Relaxed surfaces of Ti3GaO (Cmcm)

Miller indices refer to the conventional cell with roughly a = 3.1 Å, b = 10.5 Å, c = 8.4 Å. A slab's termination, or an adsorbate's site, needn't be the most stable one. Unless it was free, the lattice is the bulk crystal's, which may come from another functional.

A (130) slab (10 Ga, 10 O and 30 Ti atoms), relaxed in r2SCAN:
50
Lattice="7.0247 0 0 0 8.2195 0 0 0 25.102" pbc="T T F"
Ga 1.996 6.165 7.252
O 4.957 0.026 7.828
O 4.957 4.084 7.828
Ti 6.96 4.493 7.785
Ti 4.596 6.165 7.803
Ti 6.96 7.836 7.785
Ga 0.92 2.055 8.041
Ti 2.961 0.348 8.215
Ti 2.961 3.762 8.215
Ti 5.294 2.055 8.344
Ga 6.907 6.165 9.756
Ti 2.535 6.165 9.897
Ti 4.919 4.435 10
Ti 4.919 7.894 10
O 2.848 0.024 10.232
O 2.848 4.086 10.232
Ti 0.795 0.41 10.375
Ti 0.795 3.7 10.375
Ti 3.228 2.055 10.517
Ga 5.828 2.055 10.856
Ga 4.899 6.165 12.006
Ti 2.883 4.451 12.281
Ti 0.517 6.165 12.302
Ti 2.883 7.878 12.281
O 0.835 0 12.551
O 0.835 4.11 12.551
Ti 5.812 0.341 12.821
Ti 1.154 2.055 12.8
Ti 5.812 3.768 12.821
Ga 3.797 2.055 13.096
Ga 2.867 6.165 14.246
Ti 5.467 6.165 14.585
Ti 0.876 4.52 14.727
Ti 0.876 7.809 14.727
O 5.848 4.134 14.87
O 5.848 8.195 14.87
Ti 3.777 0.325 15.102
Ti 3.777 3.784 15.102
Ti 6.16 2.055 15.205
Ga 1.789 2.055 15.346
Ti 3.402 6.165 16.757
Ti 5.735 4.458 16.886
Ti 5.735 7.872 16.886
Ga 0.75 6.165 17.061
Ti 1.736 0.383 17.317
Ti 4.099 2.055 17.299
Ti 1.736 3.726 17.317
O 3.739 4.135 17.273
O 3.739 8.194 17.273
Ga 6.699 2.055 17.849

A (132) slab (12 Ga, 12 O and 36 Ti atoms), relaxed in r2SCAN:
60
Lattice="7.0247 0 0 -2.8985 9.4436 0 0 0 26.3206" pbc="T T F"
Ga 3.089 1.6 7.433
Ti 0.476 1.637 7.67
Ti 3.949 8.144 7.832
O 0.026 3.605 8.004
Ti 2.06 3.945 8.18
O 2.046 8.309 8.188
Ti 5.029 3.18 8.279
Ga 4.143 5.631 8.448
Ti 0.055 8.546 8.549
Ti -0.319 5.399 8.967
Ti 5.288 0.535 9.257
Ti 2.09 6.911 9.645
Ga 0.891 0.277 9.718
Ti 2.864 1.993 10.102
Ti -0.033 2.832 10.107
O 0.011 7.129 10.094
O 4.92 2.421 10.168
Ti -2.051 7.254 10.448
Ga 1.961 4.488 10.691
Ti 4.6 4.396 10.834
Ti 0.35 8.789 11.353
Ga 2.985 8.68 11.575
Ti -0.018 5.857 11.795
O 2.901 1.285 12.114
Ti 4.957 1.718 12.112
O 4.956 6.01 12.154
Ti 0.845 0.879 12.264
Ti 2.907 6.208 12.54
Ga -0.068 3.341 12.698
Ti 2.578 3.216 12.912
Ti -1.743 7.658 13.409
Ga 0.903 7.533 13.622
Ti 4.953 4.666 13.781
Ti 2.889 0.552 14.057
O 0.833 0.145 14.207
O 2.904 4.864 14.167
Ti 2.903 9.155 14.209
Ti 0.854 5.017 14.526
Ga 4.875 2.194 14.746
Ti 0.486 2.085 14.968
Ti 3.26 6.478 15.487
Ga -1.125 6.386 15.63
Ti 2.886 3.62 15.873
O 0.824 3.745 16.227
Ti 0.868 8.042 16.214
O 2.94 8.453 16.152
Ti -2.029 8.881 16.219
Ga 2.843 1.153 16.603
Ti 5.77 3.963 16.675
Ti 5.47 0.895 17.063
Ti 1.155 5.475 17.353
Ti 0.78 2.328 17.771
Ga 3.717 5.243 17.872
Ti 2.832 7.694 18.042
O 5.814 2.564 18.133
Ti -1.224 6.929 18.141
O 0.81 7.269 18.317
Ti 3.911 2.729 18.489
Ti 0.359 9.237 18.65
Ga -2.254 9.273 18.888

A (023) slab (20 Ga, 20 O and 60 Ti atoms), relaxed in r2SCAN:
100
Lattice="6.2167 0 0 1.5542 17.7772 0 0 0 26.8469" pbc="T T F"
O 1.554 16.01 7.572
Ga 3.255 12.772 7.932
Ga 6.069 12.772 7.932
Ti 1.543 3.944 8.208
Ti 4.672 4.009 8.256
Ti 3.051 16.912 8.284
Ti 6.274 16.911 8.287
O 3.107 9.377 8.498
O 6.218 9.377 8.498
Ti 1.554 8.044 8.553
Ti 4.662 7.992 8.56
Ti 1.554 10.807 8.836
Ti 6.222 1.631 8.874
Ti 3.103 1.66 8.85
Ti 4.662 10.71 8.876
Ti 1.555 14.526 8.916
Ga 3.071 5.944 8.985
Ga 6.254 5.948 8.987
Ti 4.662 14.691 9.093
O 1.547 2.69 9.788
O 4.669 2.684 9.775
Ga 4.663 17.237 10.392
Ga 1.553 17.264 10.453
Ti 3.104 8.847 10.61
Ti 6.221 8.848 10.609
Ti 3.109 3.792 10.661
Ti 6.216 3.801 10.676
Ti 3.109 12.621 10.673
Ti 6.216 12.623 10.673
O 1.554 13.986 11.017
Ti 4.663 6.373 11.133
O 4.662 13.99 11.065
Ti 1.553 6.372 11.162
Ti 1.567 1.395 11.39
Ti 4.65 1.398 11.389
Ti 3.093 15.334 11.399
Ti 6.232 15.334 11.4
Ga 1.553 10.709 11.601
Ga 4.663 10.705 11.614
O 3.111 7.423 12.123
O 6.214 7.429 12.12
Ga 1.559 4.181 12.778
Ga 4.657 4.182 12.776
Ti 1.556 8.475 13.128
Ti 4.661 8.468 13.126
Ti 1.553 13.403 13.072
Ti 4.663 13.411 13.079
Ti 1.554 17.254 13.121
Ti 4.663 17.255 13.121
O 1.554 0.859 13.423
O 4.662 0.859 13.423
Ti 3.109 2.241 13.726
Ti 6.216 2.239 13.726
Ti 3.107 11.019 13.719
Ti 6.218 11.026 13.721
Ti 3.109 6.091 13.774
Ti 6.216 6.083 13.768
Ga 3.103 15.313 14.069
Ga 6.222 15.312 14.071
O 1.551 12.071 14.724
O 4.665 12.066 14.727
Ga 3.109 8.785 15.246
Ga 6.216 8.789 15.233
Ti 1.57 4.16 15.448
Ti 4.648 4.16 15.447
Ti 1.541 0.322 15.457
Ti 4.675 0.319 15.458
Ti 3.109 13.122 15.685
Ti 6.216 13.121 15.714
O 3.109 5.508 15.83
O 6.217 5.504 15.782
Ti 1.553 6.873 16.173
Ti 4.663 6.872 16.174
Ti 1.558 10.647 16.236
Ti 4.658 10.646 16.238
Ti 1.553 15.702 16.186
Ti 4.663 15.693 16.171
Ga 3.109 2.23 16.394
Ga 6.216 2.257 16.455
O 3.115 16.805 17.059
O 6.21 16.81 17.072
Ti 6.218 4.803 17.754
Ti 3.108 4.969 17.931
Ga 4.625 13.546 17.86
Ga 1.592 13.55 17.862
Ti 0.005 0.057 17.997
Ti 3.103 0.086 17.973
Ti 3.109 8.687 18.011
Ti 6.217 8.784 17.971
O 1.555 10.117 18.349
O 4.661 10.117 18.349
Ti 3.108 11.45 18.294
Ti 6.217 11.502 18.287
Ti 1.611 2.582 18.563
Ti 4.606 2.583 18.56
Ti 6.207 15.486 18.591
Ti 3.119 15.55 18.639
Ga 1.407 6.723 18.914
Ga 4.81 6.723 18.915
O 3.109 3.485 19.275

A (001) slab (4 Ga, 4 O and 12 Ti atoms), relaxed in r2SCAN with the first 7 atoms held:
20
Lattice="3.1083 0 0 1.5542 5.2543 0 0 0 29.4307" pbc="T T F"
O 0 0 11.806
Ti 1.554 1.371 12.153
Ga 3.108 2.673 13.861
Ti 1.554 4.803 13.861
Ti 1.554 1.371 15.569
O 0 0 15.916
Ti 3.108 3.884 16.263
Ti 1.554 1.33 7.485
O 1.554 5.21 7.543
Ti 3.108 3.846 7.997
Ti 3.108 0.407 9.707
Ga 1.554 2.605 9.765
Ti 3.108 3.892 11.481
Ti 3.108 0.451 17.973
Ga 1.554 2.587 17.98
Ti 3.108 3.889 19.705
O 3.108 0.015 20
Ti 1.554 1.406 20.408
Ti 1.554 4.744 21.982
Ga 3.108 2.591 22.268

A (113) slab (12 Ga, 12 O and 36 Ti atoms), relaxed in r2SCAN with the first 22 atoms held:
60
Lattice="5.4793 0 0 2.645 12.1458 0 0 0 26.385" pbc="T T F"
Ti 7.675 11.248 10.967
O 6.361 7.757 11.384
Ti 5.047 4.266 11.802
Ti 0.873 1.632 11.903
O 4.598 0.587 12.393
Ga 2.563 3.614 12.402
Ti 1.755 6.139 12.401
Ti 4.606 7.18 12.385
Ga 3.798 9.706 12.384
Ti 5.488 11.687 12.883
Ti 6.793 9.053 12.984
O 5.479 5.562 13.401
Ti 4.165 2.072 13.819
Ti 2.637 11.584 13.92
Ga 1.681 1.419 14.419
Ti 0.873 3.944 14.418
Ti 3.724 4.986 14.402
Ga 2.917 7.511 14.401
O 6.361 10.538 14.41
Ti 4.606 9.493 14.9
Ti 5.912 6.859 15.001
O 4.598 3.368 15.419
O 8.076 12.025 7.57
Ti 2.416 5.969 8.041
Ti 6.821 8.548 7.969
Ga 4.158 8.013 8.09
Ga 2.942 2.053 8.239
Ti 3.534 10.598 8.393
O 6.306 4.98 8.532
Ti 6.425 11.619 8.459
Ti 0.466 1.264 8.869
Ti 4.644 3.976 8.937
O 7.258 9.96 9.404
Ti 5.824 6.579 9.707
Ti 1.794 3.811 9.864
O 5.508 2.768 10.346
Ti 5.46 9.38 10.325
Ga 3.439 5.809 10.406
Ti 2.658 8.326 10.396
Ga 4.671 11.928 10.375
Ti 3.757 1.734 10.83
Ti 5.933 12.025 15.833
Ti 7.233 9.387 15.932
Ti 2.807 2.823 16.403
Ga 2.049 5.341 16.407
O 5.475 8.365 16.45
Ga 3.428 11.359 16.408
Ti 5.521 1.773 16.478
Ti 3.682 7.367 16.976
Ti 5.115 4.582 17.084
O 3.711 1.187 17.362
Ti 5.084 9.925 17.818
Ti 6.328 7.17 17.885
Ti 1.951 0.625 18.31
O 4.651 6.174 18.29
Ti 7.225 11.759 18.374
Ga 2.533 9.209 18.581
Ga 1.267 3.14 18.687
Ti 3.082 5.147 18.773
Ti 4.145 2.494 18.875

A (112) slab (10 Ga, 10 O and 30 Ti atoms), relaxed in r2SCAN with the first 16 atoms held:
50
Lattice="5.4793 0 0 1.7633 10.1537 0 0 0 26.7644" pbc="T T F"
Ti 0.873 2.504 11.488
Ga 2.563 4.545 11.583
O 4.598 1.577 12.176
O 5.479 6.654 12.176
Ga 2.917 8.762 12.769
Ti 2.843 0.65 12.864
Ti 4.165 3.315 13.279
Ti 3.724 6.288 13.271
Ti 6.353 5.27 13.493
Ti 5.912 8.242 13.486
Ti 5.471 0.754 13.9
Ga 1.681 2.795 13.996
O 4.598 4.904 14.589
O 5.479 9.981 14.589
Ga 2.035 7.012 15.181
Ti 3.724 9.053 15.277
O 7.189 10.082 7.562
Ga 2.897 2.124 7.891
Ti 4.611 4.092 8.129
Ti 5.548 9.803 8.508
Ti 0.396 1.547 8.575
Ti 5.957 6.737 8.625
Ti 2.66 8.871 8.663
Ga 3.346 6.327 8.873
Ti 1.733 4.192 9.141
O 5.472 3.3 9.781
O 6.379 8.406 9.792
Ga 2.035 0.394 10.34
Ti 3.726 2.413 10.461
Ti 5.002 5.13 10.78
Ti 4.587 8.027 10.818
Ti 1.788 7.011 11.067
Ti 6.811 9.99 11.072
Ti 3.289 1.563 15.704
Ti 2.818 4.549 15.682
Ti 5.497 3.557 15.933
Ti 5.028 6.493 15.915
Ti 6.366 9.162 16.275
Ga 0.776 1.041 16.382
O 3.721 3.177 16.967
O 4.604 8.272 16.982
Ga 1.165 5.248 17.725
Ti 2.844 7.347 17.806
Ti 1.963 2.783 17.982
Ti 4.223 10.058 18.017
Ti 4.588 1.822 18.243
Ti 4.097 4.786 18.294
Ti 5.48 7.476 18.615
Ga 1.712 9.537 18.889
O 3.95 6.454 19.187

A (131) slab (10 Ga, 10 O and 30 Ti atoms), relaxed in r2SCAN with the first 20 atoms held:
50
Lattice="7.0247 0 0 2.0631 8.542 0 0 0 25.3762" pbc="T T F"
Ti 8.197 7.907 10.772
Ti 0.829 1.826 10.894
O 5.797 1.423 11.043
Ga 3.798 7.838 11.014
Ga 2.834 3.551 11.072
Ti 3.74 1.021 11.192
Ti 5.46 3.482 11.315
Ti 7.854 5.113 11.824
O 5.797 5.378 12.162
Ti 3.74 5.643 12.5
Ti 6.134 7.274 13.009
Ti 5.791 1.193 13.132
O 3.734 0.791 13.281
Ga 0.771 2.918 13.31
Ga 8.76 7.205 13.252
Ti 1.677 0.388 13.429
Ti 3.397 2.849 13.552
Ti 5.791 4.48 14.062
O 3.734 4.745 14.399
Ti 1.677 5.01 14.737
Ti 4.784 6.405 7.594
O 2.916 6.887 7.724
Ti 7.996 6.975 8.191
Ga 3.841 0.057 8.403
Ti 1.187 0.073 8.687
O 0.846 2.108 8.706
Ga 4.961 4.102 8.72
Ti 2.855 2.484 8.752
Ti 5.887 1.609 9.012
Ti 7.525 4.083 9.183
Ti 2.933 5.695 9.509
O 7.839 6.008 9.948
Ti 5.769 6.32 10.155
Ti 4.07 6.623 15.258
Ti 3.739 0.584 15.428
O 1.695 0.179 15.479
Ga 5.739 2.328 15.478
Ga 6.717 6.574 15.461
Ti 8.725 8.324 15.643
Ti 1.344 2.278 15.988
Ti 3.715 3.808 16.315
O 1.68 4.182 16.689
Ti 6.662 4.403 16.908
Ti 2.019 6.068 17.312
Ti 3.693 8.347 17.473
Ti 6.16 1.463 17.783
Ti 6.623 7.675 17.775
Ga 3.523 1.576 17.928
Ga 4.622 5.861 17.852
O 8.679 8.021 17.865

A (041) slab (20 Ga, 20 O and 60 Ti atoms), relaxed in r2SCAN:
100
Lattice="6.2167 0 0 1.5542 17.2583 0 0 0 27.2121" pbc="T T F"
O 1.554 16.996 7.558
Ti 1.573 4.163 7.671
Ti 4.643 4.165 7.67
Ga 1.564 6.875 7.859
Ga 4.652 6.875 7.86
Ti 1.479 0.579 8.458
Ti 4.737 0.579 8.458
Ti 1.556 15.305 8.527
O 1.555 13.318 8.627
O 4.662 13.311 8.646
Ti 4.661 15.283 8.723
Ti 3.108 8.845 8.751
Ti 6.217 8.839 8.751
Ti 1.553 11.388 8.935
Ti 4.664 11.38 8.935
Ga 3.109 2.634 9.138
Ga 6.216 2.689 9.159
Ti 3.109 5.404 9.558
Ti 6.216 5.413 9.553
O 1.554 9.537 9.912
O 4.663 9.538 9.912
Ti 3.104 13.39 10.065
Ti 6.221 13.39 10.064
Ga 3.045 16.082 10.516
Ga 6.28 16.082 10.514
Ti 1.554 7.649 10.891
Ti 4.663 7.652 10.894
O 1.553 5.568 11.041
O 4.664 5.569 11.042
Ti 3.108 0.805 11.075
Ti 6.216 0.878 11.099
Ti 3.109 10.192 11.14
Ti 6.216 10.191 11.139
Ti 1.557 3.46 11.19
Ti 4.659 3.46 11.191
Ga 1.554 12.2 11.841
Ga 4.663 12.212 11.842
Ti 1.554 14.814 12.23
Ti 4.663 14.865 12.18
O 1.567 1.639 12.27
O 4.65 1.639 12.27
Ti 3.108 5.61 12.482
Ti 6.217 5.615 12.482
Ga 3.107 8.234 12.97
Ga 6.218 8.235 12.97
Ti 3.109 17.053 13.328
Ti 6.216 17.054 13.329
Ti 3.108 2.374 13.476
Ti 6.217 2.369 13.473
O 3.123 14.943 13.606
O 6.202 14.943 13.606
Ti 1.554 10.26 13.739
Ti 4.662 10.254 13.736
Ti 3.109 12.833 13.883
Ti 6.216 12.833 13.884
Ga 1.553 4.393 14.242
Ga 4.663 4.394 14.242
Ti 1.554 7.014 14.73
Ti 4.663 7.019 14.731
O 3.121 10.99 14.942
O 6.204 10.989 14.942
Ti 4.662 15.021 15.032
Ti 1.554 15.073 14.982
Ga 3.108 0.416 15.37
Ga 6.217 0.428 15.371
Ti 3.112 9.168 16.021
Ti 6.214 9.168 16.022
Ti 1.554 2.437 16.073
Ti 4.662 2.436 16.073
Ti 1.554 11.75 16.113
Ti 4.662 11.823 16.137
O 3.107 7.059 16.17
O 6.218 7.06 16.171
Ti 3.108 4.976 16.318
Ti 6.217 4.979 16.321
Ga 3.045 13.805 16.698
Ga 6.28 13.805 16.696
Ti 3.104 16.496 17.148
Ti 6.221 16.496 17.147
O 3.108 3.09 17.301
O 6.217 3.091 17.301
Ti 1.555 7.216 17.659
Ti 4.662 7.224 17.654
Ga 1.555 9.939 18.053
Ga 4.662 9.994 18.074
Ti 3.107 1.248 18.277
Ti 6.218 1.24 18.277
Ti 1.554 3.789 18.462
Ti 4.663 3.784 18.462
Ti 4.664 14.604 18.489
O 1.554 16.569 18.585
O 4.663 16.576 18.566
Ti 1.552 14.582 18.685
Ti 3.034 12.05 18.754
Ti 6.291 12.049 18.754
Ga 3.118 5.753 19.353
Ga 6.207 5.753 19.353
Ti 3.127 8.464 19.542
Ti 6.198 8.465 19.542
O 1.555 12.891 19.654

A (011) slab (8 Ga, 8 O and 24 Ti atoms), relaxed in r2SCAN:
40
Lattice="3.1083 0 0 0 13.3413 0 0 0 27.093" pbc="T T F"
Ti 0 12.262 7.452
Ti 1.554 10.012 7.579
Ga 1.554 0.724 8.533
Ti 0 2.814 8.452
O 1.554 4.147 8.63
Ga 1.554 7.548 8.628
O 0 10.718 8.757
Ti 0 5.438 9.224
Ti 1.554 11.671 9.839
Ti 0 9.177 10.08
Ti 1.554 3.277 10.621
Ti 0 0.755 10.725
Ti 1.554 6.974 11.317
O 1.554 1.624 11.867
Ga 0 4.933 11.924
O 0 8.253 11.961
Ga 0 11.651 11.971
Ti 1.554 9.565 12.511
Ti 0 2.472 13.04
Ti 1.554 0.02 13.258
Ti 0 7.332 13.835
Ti 1.554 4.88 14.053
Ti 0 11.128 14.582
Ga 1.554 9.042 15.122
O 1.554 12.441 15.132
Ga 1.554 2.419 15.169
O 0 5.728 15.226
Ti 0 0.378 15.776
Ti 1.554 6.597 16.368
Ti 0 4.075 16.472
Ti 1.554 11.516 17.013
Ti 0 9.022 17.254
Ti 1.554 1.914 17.869
O 1.554 9.975 18.336
O 0 3.205 18.463
Ga 0 13.145 18.465
Ti 1.554 4.538 18.641
Ga 0 6.628 18.56
Ti 0 10.681 19.514
Ti 1.554 8.431 19.641

A (023) slab (10 Ga, 10 O and 30 Ti atoms), relaxed in r2SCAN with the first 16 atoms held:
50
Lattice="3.1083 0 0 1.5542 17.7772 0 0 0 26.2186" pbc="T T F"
O 1.554 13.977 10.994
Ti 1.554 6.363 11.268
Ti 3.108 15.352 11.32
Ti 1.554 1.409 11.393
Ga 1.554 10.657 11.58
O 3.108 7.418 12.209
Ga 1.554 4.178 12.837
Ti 1.554 13.426 13.025
Ti 1.554 8.473 13.15
Ti 1.554 17.26 13.097
O 1.554 0.859 13.423
Ti 3.108 2.234 13.75
Ti 3.108 11.022 13.697
Ti 3.108 6.068 13.822
Ga 3.108 15.316 14.01
O 1.554 12.077 14.638
O 1.554 16.027 7.574
Ga 3.108 12.683 7.929
Ti 1.554 4.05 8.286
Ti 3.108 16.834 8.259
O 3.108 9.33 8.5
Ti 1.554 7.981 8.56
Ti 3.108 1.728 8.861
Ti 1.554 10.705 8.865
Ti 1.554 14.526 8.946
Ga 3.108 5.974 9.116
O 1.554 2.713 9.811
Ga 1.554 17.301 10.415
Ti 3.108 8.787 10.616
Ti 3.108 3.8 10.719
Ti 3.108 12.581 10.672
Ga 3.108 8.782 15.264
Ti 1.554 0.351 15.459
Ti 1.554 4.138 15.463
Ti 3.108 13.133 15.633
O 3.108 5.479 15.837
Ti 1.554 15.716 16.125
Ti 1.554 6.859 16.194
Ti 1.554 10.669 16.209
Ga 3.108 2.256 16.481
O 3.108 16.814 17.046
Ti 3.108 4.824 17.828
Ga 1.554 13.54 17.792
Ti 3.108 0.06 17.997
Ti 3.108 8.715 18.005
O 1.554 10.105 18.326
Ti 3.108 11.469 18.26
Ti 1.554 2.61 18.596
Ti 3.108 15.508 18.577
Ga 1.554 6.661 18.945

A (133) slab (12 Ga, 12 O and 36 Ti atoms), relaxed in r2SCAN with the first 25 atoms held:
60
Lattice="7.0247 0 0 -0.8354 10.78 0 0 0 25.7663" pbc="T T F"
Ti 2.4 9.145 10.895
Ga 1.999 3.553 11.133
O 0 6.267 11.11
Ga 5.026 8.982 11.087
Ti 4.624 3.39 11.325
Ti 4.968 6.368 11.527
O 2.899 0.125 11.997
Ti 4.955 0.553 12.028
Ti 0.006 10.477 11.965
Ti -0.006 4.662 12.466
Ti 0.337 7.64 12.668
Ga -0.064 2.048 12.906
O 4.962 4.763 12.883
Ga 2.963 7.477 12.86
Ti 2.561 1.885 13.098
Ti 2.905 4.864 13.3
Ti 4.968 8.973 13.738
O 0 9.401 13.77
Ti 2.057 9.829 13.801
Ti 4.955 3.158 14.239
Ti 5.299 6.136 14.441
Ga 0.9 5.973 14.633
Ga 4.898 0.544 14.679
O 2.899 3.259 14.656
Ti 0.498 0.381 14.871
Ga 3.235 1.301 7.373
Ti 0.643 1.402 7.668
Ti 2.049 9.605 8.213
O 0.069 3.219 8.375
Ti 5.073 2.71 8.573
Ti 2.122 3.486 8.559
Ti 4.05 7.689 9.034
Ti 4.375 10.622 9.074
Ga 4.17 5.081 9.241
O 2.062 7.836 9.265
Ga -0.078 10.353 9.384
Ti -0.277 4.786 9.636
Ti 0.058 7.799 9.825
Ti 2.845 1.167 10.1
O 4.924 1.584 10.251
Ti -0.024 2.032 10.258
Ti 2.085 6.17 10.546
Ti 0.806 3.358 15.218
Ti 2.915 7.48 15.501
O 4.978 7.948 15.526
Ti 0.018 8.351 15.682
Ti 2.834 1.708 15.923
Ti 3.172 4.733 16.129
Ga 2.093 9.935 16.361
O 0.859 1.691 16.483
Ga 5.738 4.425 16.535
Ti 5.892 1.797 16.774
Ti 4.642 9.694 16.776
Ti 0.773 6.014 17.195
Ti 4.845 6.824 17.196
O 2.826 6.304 17.385
Ti 0.001 10.683 17.6
O 6.035 0.352 18.015
Ti 2.267 8.123 18.082
Ga -0.295 8.14 18.402

A (112) slab (20 Ga, 20 O and 60 Ti atoms), relaxed in r2SCAN:
100
Lattice="10.3057 0 0 -1.875 10.797 0 0 0 26.7644" pbc="T T F"
O 3.274 0.798 7.578
O 7.371 6.004 7.601
Ga -0.273 3.402 7.857
Ga -1.253 8.933 7.896
Ti 2.019 2.141 8.153
Ti 1.017 7.543 8.161
Ti 4.886 1.286 8.452
Ti 7.731 2.231 8.507
Ti 6.821 7.597 8.526
Ti 9.046 5.807 8.589
Ti 3.869 6.574 8.627
Ti 6.349 4.831 8.687
Ti 9.978 0.47 8.751
Ti 5.343 10.311 8.755
Ga 3.083 9.05 8.944
Ga 3.96 3.74 8.978
Ti 0.72 10.359 8.977
Ti 1.568 4.952 9.132
O 1.366 1.149 9.788
O 6.536 1.152 9.785
O 0.4 6.53 9.779
O 5.596 6.508 9.794
Ga 8.196 4.024 10.367
Ga 7.252 9.413 10.387
Ti 0.206 2.759 10.499
Ti -0.79 8.094 10.452
Ti 3.048 1.901 10.842
Ti 5.854 2.812 10.829
Ti 2.119 7.287 10.794
Ti 4.902 8.225 10.799
Ti 5.322 0.009 11.045
Ti 8.201 1.003 11.057
Ti 4.39 5.406 11.098
Ti 7.225 6.375 11.083
Ti 0.723 0.147 11.482
Ti -0.234 5.55 11.485
Ga 2.077 4.241 11.637
Ga 1.142 9.634 11.559
O 4.685 1.69 12.17
O 9.835 1.721 12.179
O 3.734 7.111 12.162
O 8.88 7.117 12.178
Ga 6.307 4.575 12.781
Ga 5.378 9.971 12.751
Ti 8.623 3.285 12.879
Ti 7.696 8.681 12.888
Ti 1.179 2.409 13.304
Ti 4.01 3.34 13.256
Ti 0.223 7.846 13.292
Ti 3.061 8.785 13.253
Ti 3.487 0.598 13.511
Ti 6.325 1.537 13.472
Ti 2.538 6.043 13.508
Ti 5.37 6.974 13.46
Ti 9.158 0.702 13.876
Ti 8.231 6.098 13.885
Ga 0.242 4.808 13.983
Ga -0.705 10.209 14.013
O 2.815 2.272 14.603
O 7.974 2.266 14.587
O 1.863 7.693 14.594
O 7.019 7.662 14.585
Ga 4.471 5.142 15.128
Ga 3.532 10.547 15.205
Ti 6.782 3.833 15.28
Ti 5.826 9.236 15.282
Ti 9.63 3.008 15.682
Ti 2.159 3.977 15.667
Ti 8.654 8.381 15.707
Ti 1.227 9.374 15.719
Ti 0.695 6.571 15.935
Ti 3.501 7.482 15.922
Ti 1.646 1.158 15.966
Ti 4.43 2.096 15.97
Ti 7.338 1.289 16.313
Ti 6.343 6.625 16.265
Ga 8.658 5.359 16.398
Ga 7.727 10.767 16.377
O 0.953 2.875 16.97
O 6.148 2.853 16.985
O 0.013 8.231 16.98
O 5.183 8.234 16.976
Ti 4.981 4.431 17.633
Ga 3.466 0.333 17.82
Ga 2.588 5.643 17.786
Ti 3.954 9.822 17.787
Ti 6.876 8.913 18.013
Ti -0.669 9.869 18.009
Ti 2.679 2.81 18.137
Ti 0.2 4.552 18.078
Ti -0.272 1.787 18.238
Ti 7.808 3.577 18.175
Ti -1.183 7.153 18.257
Ti 1.662 8.097 18.313
Ti 5.532 1.84 18.604
Ti 4.529 7.242 18.611
Ga 7.802 0.45 18.869
Ga 6.822 5.981 18.907
O 9.483 3.379 19.163
O 3.274 8.585 19.187
